Relaxed structures from a DFT study of these cases:
- the reaction Ir* + 2 HCl(g) + CO(g) → IrCl2(CO)(g) + H2(g) at the added Ir atom (originally bonded to 3 Ir) on Ir(111) with an adatom
- the reaction IrCl2* + CO(g) → IrCl2(CO)* at the added Ir atom (originally bonded to 3 Ir) on Ir(111) with an adatom
- the reaction IrCl2(CO)* → IrCl2(CO)(g) at the added Ir atom (originally bonded to 3 Ir) on Ir(111) with an adatom
- the etch reaction Ir(s) + 2 HCl(g) + CO(g) → IrCl2(CO)(g) + H2(g) of bulk Ir (Fm-3m)
- the added Ir atom (originally bonded to 3 Ir) carrying 2 Cl on Ir(111) with an adatom
- the added Ir atom (originally bonded to 3 Ir) carrying 2 Cl and 1 CO on Ir(111) with an adatom

They can include metastable forms and reference structures, such as a clean host or a free molecule. Learned potentials proposed many of the starting structures, and made any amorphous part.

A slab (76 Ir atoms, net moment 1.5 μB), relaxed in r2SCAN+rVV10 with the first 25 atoms held:
76
Lattice="13.5546 0 0 6.7773 11.7386 0 0 0 25" pbc="T T F"
Ir 1.356 0.783 6
Ir 4.066 0.783 6
Ir 6.777 0.783 6
Ir 9.488 0.783 6
Ir 12.199 0.783 6
Ir 2.711 3.13 6
Ir 5.422 3.13 6
Ir 8.133 3.13 6
Ir 10.844 3.13 6
Ir 13.555 3.13 6
Ir 4.066 5.478 6
Ir 6.777 5.478 6
Ir 9.488 5.478 6
Ir 12.199 5.478 6
Ir 14.91 5.478 6
Ir 5.422 7.826 6
Ir 8.133 7.826 6
Ir 10.844 7.826 6
Ir 13.555 7.826 6
Ir 16.265 7.826 6
Ir 6.777 10.173 6
Ir 9.488 10.173 6
Ir 12.199 10.173 6
Ir 14.91 10.173 6
Ir 17.621 10.173 6
Ir 5.424 1.57 8.141
Ir 13.552 1.569 8.141
Ir 4.071 3.913 8.141
Ir 14.905 3.913 8.141
Ir 14.908 8.607 8.149
Ir 17.623 8.607 8.149
Ir 8.135 10.951 8.141
Ir 10.842 10.951 8.141
Ir 16.265 10.958 8.149
Ir 2.711 1.564 8.151
Ir 8.137 1.573 8.157
Ir 10.84 1.572 8.157
Ir 6.793 3.922 8.166
Ir 9.488 3.922 8.163
Ir 12.183 3.922 8.166
Ir 5.43 6.26 8.157
Ir 8.141 6.256 8.163
Ir 10.835 6.256 8.163
Ir 13.547 6.26 8.157
Ir 16.266 6.261 8.15
Ir 6.782 8.602 8.157
Ir 9.488 8.59 8.166
Ir 12.195 8.601 8.157
Ir 13.556 10.956 8.15
Ir 18.975 10.956 8.15
Ir 2.711 0.01 10.298
Ir 1.365 2.342 10.299
Ir 4.057 2.342 10.298
Ir 6.772 2.35 10.301
Ir 9.488 2.319 10.313
Ir 12.205 2.35 10.301
Ir 5.421 4.689 10.301
Ir 13.556 4.689 10.301
Ir 16.266 4.698 10.296
Ir 14.919 7.042 10.302
Ir 17.613 7.042 10.302
Ir 6.752 7.058 10.313
Ir 12.224 7.057 10.312
Ir 8.137 9.395 10.301
Ir 10.839 9.395 10.301
Ir 13.557 9.399 10.302
Ir 16.266 9.39 10.298
Ir 18.973 9.399 10.302
Ir 12.202 11.737 10.296
Ir 14.905 11.732 10.302
Ir 17.626 11.732 10.302
Ir 20.329 11.737 10.296
Ir 8.079 4.665 10.393
Ir 10.898 4.664 10.394
Ir 9.488 7.105 10.393
Ir 9.488 5.478 12.255

A slab (2 Cl and 76 Ir atoms), relaxed in r2SCAN+rVV10 with the first 25 atoms held:
78
Lattice="13.5546 0 0 6.7773 11.7386 0 0 0 25" pbc="T T F"
Ir 1.356 0.783 6
Ir 4.066 0.783 6
Ir 6.777 0.783 6
Ir 9.488 0.783 6
Ir 12.199 0.783 6
Ir 2.711 3.13 6
Ir 5.422 3.13 6
Ir 8.133 3.13 6
Ir 10.844 3.13 6
Ir 13.555 3.13 6
Ir 4.066 5.478 6
Ir 6.777 5.478 6
Ir 9.488 5.478 6
Ir 12.199 5.478 6
Ir 14.91 5.478 6
Ir 5.422 7.826 6
Ir 8.133 7.826 6
Ir 10.844 7.826 6
Ir 13.555 7.826 6
Ir 16.265 7.826 6
Ir 6.777 10.173 6
Ir 9.488 10.173 6
Ir 12.199 10.173 6
Ir 14.91 10.173 6
Ir 17.621 10.173 6
Ir 2.708 1.567 8.148
Ir 5.419 1.566 8.143
Ir 8.131 1.568 8.144
Ir 10.84 1.573 8.147
Ir 13.552 1.571 8.139
Ir 4.072 3.914 8.135
Ir 14.904 3.912 8.139
Ir 13.546 6.26 8.147
Ir 16.27 6.261 8.146
Ir 12.196 8.608 8.144
Ir 14.912 8.608 8.15
Ir 17.627 8.605 8.148
Ir 8.135 10.95 8.135
Ir 10.841 10.958 8.143
Ir 13.555 10.956 8.148
Ir 16.267 10.954 8.15
Ir 18.978 10.952 8.146
Ir 6.781 3.922 8.156
Ir 9.484 3.922 8.18
Ir 12.176 3.926 8.185
Ir 5.438 6.269 8.178
Ir 8.126 6.264 8.163
Ir 10.834 6.259 8.181
Ir 6.778 8.59 8.178
Ir 9.482 8.601 8.156
Ir 0.003 0.003 10.294
Ir 2.713 0.011 10.297
Ir 1.356 2.347 10.298
Ir 4.058 2.34 10.297
Ir 6.767 2.337 10.297
Ir 9.489 2.302 10.3
Ir 12.213 2.319 10.3
Ir 8.103 4.613 10.332
Ir 2.71 4.692 10.294
Ir 5.385 4.668 10.295
Ir 13.587 4.697 10.3
Ir 14.915 7.041 10.299
Ir 17.599 7.05 10.301
Ir 9.545 7.11 10.332
Ir 12.239 7.065 10.3
Ir 8.138 9.437 10.295
Ir 10.848 9.405 10.297
Ir 13.557 9.4 10.298
Ir 16.264 9.392 10.299
Ir 18.96 9.406 10.301
Ir 12.202 11.737 10.295
Ir 14.904 11.732 10.298
Ir 17.625 11.735 10.299
Ir 10.869 4.681 10.379
Ir 6.777 7.043 10.413
Ir 8.633 5.972 12.348
Cl 10.57 4.854 12.803
Cl 6.721 7.077 12.896

A slab (2 Cl and 76 Ir atoms), relaxed in r2SCAN+rVV10 with the first 25 atoms held:
78
Lattice="13.5546 0 0 6.7773 11.7386 0 0 0 25" pbc="T T F"
Ir 1.356 0.783 6
Ir 4.066 0.783 6
Ir 6.777 0.783 6
Ir 9.488 0.783 6
Ir 12.199 0.783 6
Ir 2.711 3.13 6
Ir 5.422 3.13 6
Ir 8.133 3.13 6
Ir 10.844 3.13 6
Ir 13.555 3.13 6
Ir 4.066 5.478 6
Ir 6.777 5.478 6
Ir 9.488 5.478 6
Ir 12.199 5.478 6
Ir 14.91 5.478 6
Ir 5.422 7.826 6
Ir 8.133 7.826 6
Ir 10.844 7.826 6
Ir 13.555 7.826 6
Ir 16.265 7.826 6
Ir 6.777 10.173 6
Ir 9.488 10.173 6
Ir 12.199 10.173 6
Ir 14.91 10.173 6
Ir 17.621 10.173 6
Ir 2.706 1.563 8.139
Ir 5.423 1.567 8.147
Ir 8.133 1.57 8.146
Ir 10.842 1.567 8.147
Ir 13.559 1.563 8.139
Ir 4.076 3.919 8.145
Ir 12.191 3.919 8.144
Ir 14.911 3.91 8.147
Ir 8.132 6.266 8.145
Ir 13.553 6.259 8.145
Ir 16.267 6.259 8.145
Ir 12.191 8.604 8.142
Ir 14.91 8.606 8.149
Ir 17.628 8.605 8.142
Ir 10.839 10.952 8.146
Ir 13.555 10.956 8.149
Ir 16.265 10.957 8.15
Ir 18.981 10.952 8.145
Ir 6.789 3.925 8.173
Ir 9.477 3.925 8.172
Ir 5.434 6.267 8.165
Ir 10.831 6.267 8.166
Ir 6.793 8.606 8.193
Ir 9.473 8.605 8.193
Ir 8.133 10.934 8.173
Ir 2.733 0.034 10.297
Ir 5.422 0 10.299
Ir 10.844 0 10.299
Ir 13.533 0.034 10.297
Ir 1.355 2.347 10.297
Ir 4.06 2.339 10.297
Ir 6.77 2.335 10.302
Ir 9.495 2.335 10.302
Ir 12.205 2.339 10.297
Ir 5.392 4.68 10.308
Ir 10.875 4.679 10.307
Ir 13.571 4.695 10.299
Ir 16.251 4.695 10.3
Ir 12.216 7.038 10.303
Ir 14.91 7.042 10.298
Ir 17.604 7.038 10.302
Ir 10.874 9.401 10.301
Ir 13.564 9.395 10.296
Ir 16.257 9.395 10.296
Ir 18.946 9.402 10.301
Ir 14.91 11.731 10.297
Ir 8.134 4.586 10.373
Ir 6.686 7.08 10.357
Ir 9.579 7.078 10.36
Ir 8.133 9.414 10.373
Ir 8.127 6.242 12.163
Cl 8.135 9.377 12.695
Cl 8.086 5.968 14.342

A slab (2 Cl and 76 Ir atoms), relaxed in r2SCAN+rVV10 with the first 25 atoms held:
78
Lattice="13.5546 0 0 6.7773 11.7386 0 0 0 25" pbc="T T F"
Ir 1.356 0.783 6
Ir 4.066 0.783 6
Ir 6.777 0.783 6
Ir 9.488 0.783 6
Ir 12.199 0.783 6
Ir 2.711 3.13 6
Ir 5.422 3.13 6
Ir 8.133 3.13 6
Ir 10.844 3.13 6
Ir 13.555 3.13 6
Ir 4.066 5.478 6
Ir 6.777 5.478 6
Ir 9.488 5.478 6
Ir 12.199 5.478 6
Ir 14.91 5.478 6
Ir 5.422 7.826 6
Ir 8.133 7.826 6
Ir 10.844 7.826 6
Ir 13.555 7.826 6
Ir 16.265 7.826 6
Ir 6.777 10.173 6
Ir 9.488 10.173 6
Ir 12.199 10.173 6
Ir 14.91 10.173 6
Ir 17.621 10.173 6
Ir 2.717 1.574 8.148
Ir 5.422 1.571 8.149
Ir 8.135 1.565 8.148
Ir 10.849 1.565 8.14
Ir 13.562 1.569 8.15
Ir 12.196 3.916 8.134
Ir 14.921 3.913 8.148
Ir 13.545 6.261 8.149
Ir 16.271 6.258 8.149
Ir 12.191 8.603 8.149
Ir 14.907 8.606 8.149
Ir 17.622 8.61 8.148
Ir 10.839 10.948 8.149
Ir 8.134 10.952 8.134
Ir 13.551 10.955 8.149
Ir 16.263 10.954 8.147
Ir 18.979 10.961 8.14
Ir 4.088 3.926 8.166
Ir 6.782 3.918 8.166
Ir 9.491 3.922 8.156
Ir 5.429 6.263 8.166
Ir 8.137 6.263 8.177
Ir 10.82 6.269 8.184
Ir 6.787 8.606 8.156
Ir 9.484 8.583 8.184
Ir 2.717 0.015 10.298
Ir 13.553 0.015 10.298
Ir 4.07 2.347 10.304
Ir 6.758 2.307 10.305
Ir 9.512 2.333 10.297
Ir 12.211 2.338 10.298
Ir 1.36 2.351 10.302
Ir 8.161 4.537 10.325
Ir 2.713 4.699 10.304
Ir 10.879 4.669 10.3
Ir 13.571 4.694 10.298
Ir 12.207 7.043 10.306
Ir 14.903 7.043 10.298
Ir 17.576 7.047 10.305
Ir 6.654 7.147 10.325
Ir 8.128 9.435 10.3
Ir 10.848 9.398 10.306
Ir 13.553 9.39 10.297
Ir 16.257 9.401 10.298
Ir 18.975 9.419 10.297
Ir 12.195 11.733 10.298
Ir 14.914 11.726 10.298
Ir 17.617 11.736 10.292
Ir 5.479 4.729 10.383
Ir 9.496 7.047 10.454
Ir 7.46 5.872 12.219
Cl 9.422 7.005 12.862
Cl 6.427 5.274 14.089

A slab (2 Cl and 76 Ir atoms), relaxed in r2SCAN+rVV10 with the first 25 atoms held:
78
Lattice="13.5546 0 0 6.7773 11.7386 0 0 0 25" pbc="T T F"
Ir 1.356 0.783 6
Ir 4.066 0.783 6
Ir 6.777 0.783 6
Ir 9.488 0.783 6
Ir 12.199 0.783 6
Ir 2.711 3.13 6
Ir 5.422 3.13 6
Ir 8.133 3.13 6
Ir 10.844 3.13 6
Ir 13.555 3.13 6
Ir 4.066 5.478 6
Ir 6.777 5.478 6
Ir 9.488 5.478 6
Ir 12.199 5.478 6
Ir 14.91 5.478 6
Ir 5.422 7.826 6
Ir 8.133 7.826 6
Ir 10.844 7.826 6
Ir 13.555 7.826 6
Ir 16.265 7.826 6
Ir 6.777 10.173 6
Ir 9.488 10.173 6
Ir 12.199 10.173 6
Ir 14.91 10.173 6
Ir 17.621 10.173 6
Ir 2.711 1.562 8.148
Ir 5.426 1.57 8.135
Ir 13.551 1.57 8.135
Ir 4.066 3.91 8.143
Ir 14.91 3.91 8.143
Ir 5.424 6.258 8.144
Ir 13.552 6.258 8.144
Ir 16.266 6.261 8.148
Ir 6.782 8.602 8.147
Ir 12.194 8.602 8.147
Ir 14.911 8.61 8.15
Ir 17.62 8.61 8.15
Ir 8.137 10.951 8.139
Ir 10.84 10.951 8.139
Ir 13.558 10.96 8.146
Ir 16.266 10.963 8.148
Ir 18.973 10.96 8.146
Ir 8.148 1.575 8.178
Ir 10.829 1.575 8.177
Ir 6.787 3.912 8.156
Ir 9.488 3.905 8.163
Ir 12.19 3.912 8.156
Ir 8.139 6.252 8.18
Ir 10.837 6.253 8.181
Ir 9.488 8.582 8.185
Ir 0.004 0 10.294
Ir 2.711 0.001 10.298
Ir 5.418 0 10.294
Ir 1.365 2.345 10.297
Ir 4.056 2.344 10.297
Ir 6.734 2.329 10.295
Ir 12.241 2.328 10.295
Ir 5.408 4.692 10.297
Ir 8.048 4.711 10.332
Ir 10.928 4.711 10.332
Ir 13.569 4.693 10.297
Ir 16.266 4.699 10.295
Ir 14.919 7.041 10.298
Ir 17.612 7.041 10.298
Ir 6.738 7.067 10.3
Ir 12.238 7.067 10.3
Ir 8.115 9.418 10.3
Ir 10.861 9.418 10.3
Ir 13.556 9.396 10.299
Ir 16.265 9.389 10.299
Ir 18.975 9.396 10.299
Ir 14.905 11.717 10.301
Ir 17.626 11.717 10.301
Ir 9.487 2.348 10.412
Ir 9.488 7.072 10.378
Ir 9.488 4.49 12.35
Cl 9.488 6.728 12.801
Cl 9.492 2.281 12.896

A slab (1 C, 2 Cl, 76 Ir and 1 O atoms), relaxed in r2SCAN+rVV10 with the first 25 atoms held:
80
Lattice="13.5546 0 0 6.7773 11.7386 0 0 0 25" pbc="T T F"
Ir 1.356 0.783 6
Ir 4.066 0.783 6
Ir 6.777 0.783 6
Ir 9.488 0.783 6
Ir 12.199 0.783 6
Ir 2.711 3.13 6
Ir 5.422 3.13 6
Ir 8.133 3.13 6
Ir 10.844 3.13 6
Ir 13.555 3.13 6
Ir 4.066 5.478 6
Ir 6.777 5.478 6
Ir 9.488 5.478 6
Ir 12.199 5.478 6
Ir 14.91 5.478 6
Ir 5.422 7.826 6
Ir 8.133 7.826 6
Ir 10.844 7.826 6
Ir 13.555 7.826 6
Ir 16.265 7.826 6
Ir 6.777 10.173 6
Ir 9.488 10.173 6
Ir 12.199 10.173 6
Ir 14.91 10.173 6
Ir 17.621 10.173 6
Ir 2.706 1.559 8.139
Ir 8.132 1.573 8.149
Ir 13.559 1.559 8.139
Ir 4.073 3.914 8.139
Ir 12.192 3.914 8.14
Ir 14.909 3.912 8.148
Ir 8.132 6.262 8.13
Ir 13.553 6.258 8.145
Ir 16.266 6.258 8.146
Ir 12.195 8.603 8.145
Ir 14.91 8.607 8.148
Ir 17.623 8.603 8.145
Ir 10.837 10.949 8.143
Ir 18.983 10.949 8.143
Ir 5.425 1.568 8.15
Ir 10.839 1.568 8.15
Ir 6.8 3.926 8.18
Ir 9.465 3.926 8.18
Ir 5.432 6.257 8.151
Ir 10.832 6.258 8.15
Ir 6.785 8.597 8.185
Ir 9.479 8.598 8.185
Ir 8.132 10.926 8.184
Ir 13.555 10.955 8.151
Ir 16.265 10.957 8.15
Ir 2.727 0.021 10.301
Ir 13.538 0.021 10.301
Ir 1.355 2.346 10.297
Ir 4.06 2.342 10.296
Ir 6.773 2.321 10.303
Ir 9.491 2.322 10.303
Ir 12.205 2.341 10.296
Ir 5.381 4.672 10.298
Ir 10.881 4.671 10.298
Ir 13.563 4.692 10.298
Ir 16.256 4.69 10.298
Ir 6.724 7.042 10.341
Ir 9.541 7.042 10.341
Ir 12.205 7.038 10.297
Ir 14.909 7.04 10.296
Ir 17.615 7.038 10.297
Ir 10.879 9.405 10.297
Ir 13.561 9.386 10.296
Ir 16.26 9.387 10.296
Ir 18.94 9.405 10.297
Ir 12.196 11.736 10.3
Ir 14.909 11.732 10.299
Ir 17.624 11.736 10.3
Ir 8.133 9.402 10.375
Ir 8.134 4.694 10.47
Ir 8.132 6.581 12.407
C 8.122 4.605 12.512
Cl 8.134 9.012 12.711
O 8.109 3.738 13.297
Cl 8.123 6.552 14.669

A slab (1 C, 2 Cl, 76 Ir and 1 O atoms), relaxed in r2SCAN+rVV10 with the first 25 atoms held:
80
Lattice="13.5546 0 0 6.7773 11.7386 0 0 0 25" pbc="T T F"
Ir 1.356 0.783 6
Ir 4.066 0.783 6
Ir 6.777 0.783 6
Ir 9.488 0.783 6
Ir 12.199 0.783 6
Ir 2.711 3.13 6
Ir 5.422 3.13 6
Ir 8.133 3.13 6
Ir 10.844 3.13 6
Ir 13.555 3.13 6
Ir 4.066 5.478 6
Ir 6.777 5.478 6
Ir 9.488 5.478 6
Ir 12.199 5.478 6
Ir 14.91 5.478 6
Ir 5.422 7.826 6
Ir 8.133 7.826 6
Ir 10.844 7.826 6
Ir 13.555 7.826 6
Ir 16.265 7.826 6
Ir 6.777 10.173 6
Ir 9.488 10.173 6
Ir 12.199 10.173 6
Ir 14.91 10.173 6
Ir 17.621 10.173 6
Ir 2.711 1.565 8.136
Ir 8.131 1.571 8.148
Ir 13.561 1.56 8.141
Ir 12.194 3.915 8.147
Ir 14.918 3.91 8.141
Ir 5.414 6.239 8.139
Ir 16.264 6.255 8.146
Ir 6.791 8.624 8.14
Ir 12.192 8.606 8.148
Ir 14.906 8.608 8.148
Ir 17.621 8.608 8.141
Ir 16.265 10.961 8.147
Ir 18.981 10.96 8.146
Ir 5.422 1.571 8.151
Ir 10.842 1.569 8.152
Ir 4.093 3.922 8.198
Ir 6.775 3.926 8.188
Ir 9.48 3.92 8.15
Ir 8.132 6.26 8.16
Ir 10.834 6.264 8.151
Ir 13.55 6.26 8.152
Ir 9.475 8.604 8.187
Ir 8.138 10.929 8.199
Ir 10.838 10.953 8.151
Ir 13.552 10.957 8.154
Ir 2.732 0.021 10.312
Ir 5.421 0.001 10.307
Ir 10.844 0.008 10.3
Ir 13.536 0.02 10.31
Ir 1.359 2.346 10.3
Ir 4.058 2.32 10.312
Ir 6.784 2.326 10.306
Ir 9.49 2.348 10.301
Ir 12.209 2.337 10.301
Ir 8.159 4.64 10.344
Ir 10.878 4.675 10.294
Ir 13.57 4.693 10.301
Ir 16.239 4.701 10.308
Ir 9.551 7.049 10.343
Ir 12.201 7.041 10.301
Ir 14.903 7.04 10.3
Ir 6.682 7.098 10.26
Ir 17.594 7.06 10.29
Ir 10.865 9.396 10.305
Ir 13.56 9.394 10.299
Ir 16.252 9.399 10.294
Ir 18.948 9.406 10.291
Ir 14.909 11.733 10.299
Ir 5.42 4.709 10.402
Ir 8.121 9.385 10.402
Ir 8.106 6.281 12.281
Cl 5.824 5.139 12.748
Cl 7.951 8.817 12.75
C 9.212 5.633 13.61
O 9.94 5.201 14.388

A slab (1 C, 2 Cl, 76 Ir and 1 O atoms), relaxed in r2SCAN+rVV10 with the first 25 atoms held:
80
Lattice="13.5546 0 0 6.7773 11.7386 0 0 0 25" pbc="T T F"
Ir 1.356 0.783 6
Ir 4.066 0.783 6
Ir 6.777 0.783 6
Ir 9.488 0.783 6
Ir 12.199 0.783 6
Ir 2.711 3.13 6
Ir 5.422 3.13 6
Ir 8.133 3.13 6
Ir 10.844 3.13 6
Ir 13.555 3.13 6
Ir 4.066 5.478 6
Ir 6.777 5.478 6
Ir 9.488 5.478 6
Ir 12.199 5.478 6
Ir 14.91 5.478 6
Ir 5.422 7.826 6
Ir 8.133 7.826 6
Ir 10.844 7.826 6
Ir 13.555 7.826 6
Ir 16.265 7.826 6
Ir 6.777 10.173 6
Ir 9.488 10.173 6
Ir 12.199 10.173 6
Ir 14.91 10.173 6
Ir 17.621 10.173 6
Ir 5.424 1.568 8.143
Ir 8.132 1.57 8.146
Ir 10.844 1.57 8.145
Ir 13.557 1.568 8.133
Ir 4.077 3.914 8.138
Ir 14.909 3.909 8.137
Ir 16.269 6.26 8.143
Ir 9.486 8.595 8.142
Ir 12.192 8.603 8.146
Ir 17.625 8.605 8.146
Ir 8.135 10.945 8.146
Ir 18.978 10.954 8.143
Ir 2.713 1.56 8.15
Ir 6.794 3.925 8.174
Ir 9.487 3.926 8.18
Ir 12.187 3.919 8.169
Ir 5.439 6.266 8.171
Ir 8.138 6.266 8.189
Ir 10.829 6.253 8.179
Ir 13.544 6.258 8.152
Ir 6.783 8.595 8.167
Ir 14.908 8.608 8.152
Ir 10.841 10.949 8.153
Ir 13.554 10.956 8.151
Ir 16.264 10.954 8.151
Ir 2.711 0.002 10.3
Ir 10.846 0.004 10.298
Ir 1.357 2.344 10.297
Ir 4.062 2.34 10.297
Ir 6.773 2.334 10.304
Ir 9.482 2.307 10.295
Ir 12.22 2.314 10.293
Ir 2.714 4.692 10.292
Ir 5.395 4.668 10.298
Ir 10.886 4.684 10.347
Ir 13.591 4.689 10.294
Ir 14.906 7.04 10.3
Ir 17.589 7.047 10.296
Ir 12.219 7.068 10.302
Ir 8.15 9.41 10.297
Ir 10.843 9.381 10.302
Ir 13.554 9.393 10.298
Ir 16.266 9.388 10.299
Ir 18.955 9.413 10.293
Ir 6.781 11.734 10.295
Ir 12.199 11.735 10.3
Ir 14.904 11.735 10.3
Ir 8.12 4.678 10.364
Ir 9.495 7.049 10.385
Ir 6.749 7.069 10.355
Cl 10.808 4.665 12.719
Ir 8.732 5.698 12.695
Cl 6.819 7.009 12.725
C 8.047 4.532 13.94
O 7.583 3.746 14.635

A slab (75 Ir atoms), relaxed in r2SCAN+rVV10 with the first 25 atoms held:
75
Lattice="13.5546 0 0 6.7773 11.7386 0 0 0 25" pbc="T T F"
Ir 1.356 0.783 6
Ir 4.066 0.783 6
Ir 6.777 0.783 6
Ir 9.488 0.783 6
Ir 12.199 0.783 6
Ir 2.711 3.13 6
Ir 5.422 3.13 6
Ir 8.133 3.13 6
Ir 10.844 3.13 6
Ir 13.555 3.13 6
Ir 4.066 5.478 6
Ir 6.777 5.478 6
Ir 9.488 5.478 6
Ir 12.199 5.478 6
Ir 14.91 5.478 6
Ir 5.422 7.826 6
Ir 8.133 7.826 6
Ir 10.844 7.826 6
Ir 13.555 7.826 6
Ir 16.265 7.826 6
Ir 6.777 10.173 6
Ir 9.488 10.173 6
Ir 12.199 10.173 6
Ir 14.91 10.173 6
Ir 17.621 10.173 6
Ir 2.711 1.566 8.152
Ir 5.421 1.565 8.152
Ir 8.132 1.565 8.152
Ir 10.843 1.565 8.152
Ir 13.554 1.565 8.152
Ir 4.066 3.913 8.152
Ir 6.777 3.913 8.152
Ir 9.488 3.913 8.151
Ir 12.199 3.913 8.152
Ir 14.909 3.914 8.152
Ir 5.421 6.26 8.152
Ir 8.132 6.26 8.152
Ir 10.844 6.261 8.152
Ir 13.554 6.261 8.151
Ir 16.265 6.261 8.152
Ir 6.777 8.608 8.152
Ir 9.487 8.608 8.152
Ir 12.198 8.608 8.152
Ir 14.91 8.609 8.152
Ir 17.621 8.609 8.152
Ir 8.132 10.957 8.152
Ir 10.843 10.956 8.152
Ir 13.554 10.955 8.152
Ir 16.266 10.957 8.152
Ir 18.977 10.956 8.152
Ir 0 0 10.305
Ir 2.711 -0.001 10.304
Ir 5.422 0 10.304
Ir 8.132 0 10.304
Ir 10.845 0 10.304
Ir 1.355 2.348 10.304
Ir 4.067 2.348 10.304
Ir 6.777 2.347 10.304
Ir 9.488 2.348 10.303
Ir 12.199 2.347 10.304
Ir 2.711 4.695 10.304
Ir 5.421 4.696 10.304
Ir 8.134 4.696 10.304
Ir 10.843 4.695 10.304
Ir 13.555 4.696 10.304
Ir 4.067 7.043 10.304
Ir 6.777 7.043 10.304
Ir 9.488 7.043 10.304
Ir 12.2 7.043 10.304
Ir 14.909 7.043 10.304
Ir 5.422 9.391 10.304
Ir 8.133 9.391 10.304
Ir 10.842 9.391 10.303
Ir 13.556 9.391 10.304
Ir 16.265 9.391 10.304

A molecule (1 C, 2 Cl, 1 Ir and 1 O atoms, net moment 1 μB), relaxed in r2SCAN+rVV10:
5
pbc="F F F"
Ir -0.759 -0.056 0.164
Cl -1.383 -1.527 -1.366
Cl -0.897 1.359 1.859
C 0.959 0.071 -0.208
O 2.08 0.154 -0.45
